Relaxed surfaces of ScHg2Ag3 (C2/m)

Miller indices refer to the conventional cell with roughly a = 5.1 Å, b = 8.9 Å, c = 5.3 Å, beta = 108.7°. A slab's termination, or an adsorbate's site, needn't be the most stable one. Unless it was free, the lattice is the bulk crystal's, which may come from another functional.

A (001) slab (9 Ag, 6 Hg and 3 Sc atoms), relaxed in r2SCAN with the first 6 atoms held:
18
Lattice="5.0468 0 0 -2.5234 4.505 0 0 0 27.5762" pbc="T T F"
Ag 1.292 0 12.52
Ag 3.815 1.464 12.52
Ag 1.292 3.041 12.52
Sc 3.405 0 15.056
Hg 0.882 1.509 15.056
Hg -1.642 2.996 15.056
Ag 0.058 1.461 7.45
Ag 2.581 3.044 7.45
Ag 2.632 0 7.498
Sc 4.372 0 9.895
Hg 1.85 1.508 10.016
Hg -0.673 2.997 10.016
Ag 0.412 0 17.609
Ag 2.931 1.474 17.609
Ag 0.407 3.031 17.609
Sc 2.368 0 20.067
Hg -0.164 1.506 20.224
Hg 2.359 2.999 20.224

A (001) slab (6 Ag, 4 Hg and 2 Sc atoms), relaxed in r2SCAN with the first 6 atoms held:
12
Lattice="5.0468 0 0 -2.5234 4.505 0 0 0 22.5057" pbc="T T F"
Sc 4.226 0 9.985
Hg 1.703 1.509 9.985
Hg -0.821 2.996 9.985
Ag 1.292 0 12.52
Ag 3.815 1.464 12.52
Ag 1.292 3.041 12.52
Ag 2.52 0 7.502
Ag -0.072 1.447 7.473
Ag 2.451 3.058 7.473
Sc 3.341 0 14.984
Hg 0.812 1.508 15.144
Hg 3.335 2.997 15.144

A (001) slab (6 Ag, 4 Hg and 2 Sc atoms), relaxed in r2SCAN with the first 6 atoms held:
12
Lattice="5.0468 0 0 -2.5234 4.505 0 0 0 22.5057" pbc="T T F"
Ag -0.072 1.447 6.223
Ag 2.451 3.058 6.223
Ag 2.52 0 6.252
Sc 4.226 0 8.735
Hg 1.703 1.509 8.735
Hg -0.821 2.996 8.735
Ag 0.88 0 11.286
Ag 3.449 1.467 11.288
Ag 0.926 3.038 11.288
Sc 4.233 0 13.738
Hg 1.709 1.504 13.878
Hg -0.815 3.001 13.878

A (001) slab (6 Ag, 4 Hg and 2 Sc atoms), relaxed in r2SCAN with the first 6 atoms held:
12
Lattice="5.0468 0 0 -2.5234 4.505 0 0 0 22.5057" pbc="T T F"
Hg 0.812 1.508 6.111
Hg 3.335 2.997 6.111
Sc 3.341 0 6.272
Ag 1.292 0 8.735
Ag 3.815 1.464 8.735
Ag 1.292 3.041 8.735
Hg 1.846 1.507 11.251
Hg -0.677 2.998 11.251
Sc 4.368 0 11.4
Ag 2.63 0 13.791
Ag 0.055 1.461 13.835
Ag 2.578 3.044 13.835

A (001) slab with H added as an adsorbate (18 Ag, 1 H, 12 Hg and 6 Sc atoms), relaxed in r2SCAN with the first 18 atoms held:
37
Lattice="-7.5703 4.505 0 -7.5703 -4.505 0 0 0 22.5057" pbc="T T F"
Hg -6.758 -2.997 6.111
Hg -9.282 -1.508 6.111
Hg -4.235 -1.508 6.111
Hg -9.282 1.508 6.111
Hg -4.235 1.508 6.111
Hg -6.758 2.997 6.111
Sc -11.799 0 6.272
Sc -6.752 0 6.272
Sc -1.706 0 6.272
Ag -8.802 -3.041 8.735
Ag -11.325 -1.464 8.735
Ag -6.278 -1.464 8.735
Ag -13.848 0 8.735
Ag -8.802 0 8.735
Ag -3.755 0 8.735
Ag -11.325 1.464 8.735
Ag -6.278 1.464 8.735
Ag -8.802 3.041 8.735
Hg -5.688 -2.992 11.245
Hg -8.21 -1.493 11.228
Hg -3.167 -1.52 11.225
Hg -8.21 1.493 11.228
Hg -3.167 1.52 11.225
Hg -5.688 2.992 11.245
Sc -10.746 0 11.389
Sc -0.649 0 11.442
Sc -5.681 0 11.578
Ag -2.632 0 13.717
H -0.729 0 13.675
Ag -7.445 -2.814 13.794
Ag -12.529 0 13.769
Ag -7.445 2.814 13.794
Ag -10.076 -1.445 13.851
Ag -7.505 0 13.9
Ag -10.076 1.445 13.851
Ag -4.993 -1.48 13.977
Ag -4.993 1.48 13.977

A (001) slab with H added as an adsorbate (18 Ag, 1 H, 12 Hg and 6 Sc atoms), relaxed in r2SCAN with the first 18 atoms held:
37
Lattice="-7.5703 4.505 0 -7.5703 -4.505 0 0 0 22.5057" pbc="T T F"
Hg -6.758 -2.997 6.111
Hg -9.282 -1.508 6.111
Hg -4.235 -1.508 6.111
Hg -9.282 1.508 6.111
Hg -4.235 1.508 6.111
Hg -6.758 2.997 6.111
Sc -11.799 0 6.272
Sc -6.752 0 6.272
Sc -1.706 0 6.272
Ag -8.802 -3.041 8.735
Ag -11.325 -1.464 8.735
Ag -6.278 -1.464 8.735
Ag -13.848 0 8.735
Ag -8.802 0 8.735
Ag -3.755 0 8.735
Ag -11.325 1.464 8.735
Ag -6.278 1.464 8.735
Ag -8.802 3.041 8.735
Hg -8.169 -1.496 11.193
Hg -3.114 -1.486 11.194
Hg -5.641 3.007 11.217
Hg -5.623 -2.962 11.287
Hg -8.19 1.533 11.295
Hg -3.12 1.497 11.309
Sc -10.685 0.003 11.403
Sc -5.666 0.016 11.405
Sc -0.581 0.024 11.397
Ag -7.464 -2.998 13.811
Ag -10.004 -1.434 13.848
Ag -12.504 0.007 13.764
Ag -7.443 0.023 13.766
Ag -4.961 1.515 13.832
Ag -7.461 3.053 13.833
Ag -2.347 0.02 13.855
Ag -10.041 1.462 13.929
Ag -4.969 -1.379 13.963
H -3.208 -1.459 14.732

A (001) slab with H added as an adsorbate (18 Ag, 1 H, 12 Hg and 6 Sc atoms), relaxed in r2SCAN with the first 18 atoms held:
37
Lattice="-7.5703 4.505 0 -7.5703 -4.505 0 0 0 22.5057" pbc="T T F"
Hg -6.758 -2.997 6.111
Hg -9.282 -1.508 6.111
Hg -4.235 -1.508 6.111
Hg -9.282 1.508 6.111
Hg -4.235 1.508 6.111
Hg -6.758 2.997 6.111
Sc -11.799 0 6.272
Sc -6.752 0 6.272
Sc -1.706 0 6.272
Ag -8.802 -3.041 8.735
Ag -11.325 -1.464 8.735
Ag -6.278 -1.464 8.735
Ag -13.848 0 8.735
Ag -8.802 0 8.735
Ag -3.755 0 8.735
Ag -11.325 1.464 8.735
Ag -6.278 1.464 8.735
Ag -8.802 3.041 8.735
Hg -5.698 -3.005 11.238
Hg -8.209 -1.536 11.235
Hg -3.18 1.485 11.232
Hg -3.192 -1.521 11.251
Hg -8.247 1.506 11.289
Hg -5.707 2.996 11.303
Sc -10.731 -0.027 11.393
Sc -5.717 -0.006 11.385
Sc -0.661 -0.02 11.422
Ag -7.544 -3.066 13.847
Ag -10.045 -1.521 13.802
Ag -12.57 -0.056 13.83
Ag -7.523 -0.014 13.769
Ag -2.453 -0.016 13.784
Ag -5.062 -1.422 13.927
Ag -10.05 1.45 13.907
Ag -5.025 1.454 13.853
Ag -7.557 3.02 13.868
H -11.83 1.517 14.639

A (001) slab with H added as an adsorbate (18 Ag, 1 H, 12 Hg and 6 Sc atoms), relaxed in r2SCAN with the first 18 atoms held:
37
Lattice="-7.5703 4.505 0 -7.5703 -4.505 0 0 0 22.5057" pbc="T T F"
Ag -7.643 -3.058 6.223
Ag -10.166 -1.447 6.223
Ag -5.119 -1.447 6.223
Ag -10.166 1.447 6.223
Ag -5.119 1.447 6.223
Ag -7.643 3.058 6.223
Ag -12.621 0 6.252
Ag -7.574 0 6.252
Ag -2.527 0 6.252
Hg -5.868 -2.996 8.735
Hg -8.391 -1.509 8.735
Hg -3.344 -1.509 8.735
Sc -10.915 0 8.735
Sc -5.868 0 8.735
Sc -0.821 0 8.735
Hg -8.391 1.509 8.735
Hg -3.344 1.509 8.735
Hg -5.868 2.996 8.735
Ag -4.179 -0.045 11.245
Ag -9.183 -3.037 11.321
Ag -11.707 -1.479 11.283
Ag -6.659 -1.503 11.274
Ag -14.26 -0.016 11.316
Ag -9.209 -0.028 11.336
Ag -11.722 1.456 11.323
Ag -6.644 1.467 11.253
Ag -9.203 3.026 11.25
Sc -0.818 -0.059 13.718
Sc -5.846 -0.013 13.693
Sc -10.934 -0.016 13.765
Hg -3.362 1.445 13.802
Hg -8.385 1.517 13.784
Hg -3.352 -1.536 13.929
Hg -5.859 2.969 13.941
Hg -8.347 -1.571 13.988
Hg -5.867 -3.036 14.063
H -9.639 -0.753 15.083

A (001) slab with CO added as an adsorbate (18 Ag, 1 C, 12 Hg, 1 O and 6 Sc atoms), relaxed in r2SCAN with the first 18 atoms held:
38
Lattice="-7.5703 4.505 0 -7.5703 -4.505 0 0 0 22.5057" pbc="T T F"
Ag -7.643 -3.058 6.223
Ag -10.166 -1.447 6.223
Ag -5.119 -1.447 6.223
Ag -10.166 1.447 6.223
Ag -5.119 1.447 6.223
Ag -7.643 3.058 6.223
Ag -12.621 0 6.252
Ag -7.574 0 6.252
Ag -2.527 0 6.252
Hg -5.868 -2.996 8.735
Hg -8.391 -1.509 8.735
Hg -3.344 -1.509 8.735
Sc -10.915 0 8.735
Sc -5.868 0 8.735
Sc -0.821 0 8.735
Hg -8.391 1.509 8.735
Hg -3.344 1.509 8.735
Hg -5.868 2.996 8.735
Ag -9.183 -3.025 11.289
Ag -11.703 -1.47 11.294
Ag -6.658 -1.473 11.291
Ag -14.259 0.001 11.291
Ag -9.219 0.001 11.296
Ag -4.167 0.001 11.294
Ag -11.703 1.471 11.294
Ag -6.658 1.475 11.291
Ag -9.183 3.027 11.29
Sc -5.867 0.002 13.748
Sc -10.915 0.002 13.755
Sc -0.821 0.002 13.77
Hg -5.865 -2.997 13.893
Hg -8.389 -1.501 13.895
Hg -3.344 -1.504 13.895
Hg -8.389 1.505 13.896
Hg -3.344 1.507 13.895
Hg -5.866 3 13.893
C -0.812 0.014 16.055
O -0.807 0.02 17.191

A (001) slab with CO added as an adsorbate (18 Ag, 1 C, 12 Hg, 1 O and 6 Sc atoms), relaxed in r2SCAN with the first 18 atoms held:
38
Lattice="-7.5703 4.505 0 -7.5703 -4.505 0 0 0 22.5057" pbc="T T F"
Hg -6.758 -2.997 6.111
Hg -9.282 -1.508 6.111
Hg -4.235 -1.508 6.111
Hg -9.282 1.508 6.111
Hg -4.235 1.508 6.111
Hg -6.758 2.997 6.111
Sc -11.799 0 6.272
Sc -6.752 0 6.272
Sc -1.706 0 6.272
Ag -8.802 -3.041 8.735
Ag -11.325 -1.464 8.735
Ag -6.278 -1.464 8.735
Ag -13.848 0 8.735
Ag -8.802 0 8.735
Ag -3.755 0 8.735
Ag -11.325 1.464 8.735
Ag -6.278 1.464 8.735
Ag -8.802 3.041 8.735
Hg -8.243 -1.507 11.238
Hg -8.247 1.515 11.245
Hg -3.197 1.508 11.234
Hg -5.727 2.992 11.229
Hg -5.721 -2.981 11.293
Hg -3.212 -1.508 11.281
Sc -10.77 -0.006 11.373
Sc -5.722 -0.003 11.421
Sc -0.674 -0.005 11.418
Ag -12.599 -0.04 13.73
Ag -7.603 -3.015 13.836
Ag -10.109 -1.443 13.841
Ag -7.56 0.032 13.769
Ag -2.497 0.046 13.769
Ag -10.088 1.463 13.805
Ag -5.072 1.509 13.844
Ag -5.095 -1.37 13.94
Ag -7.606 3.068 13.871
C -4.731 -2.185 15.914
O -4.634 -2.438 17.015
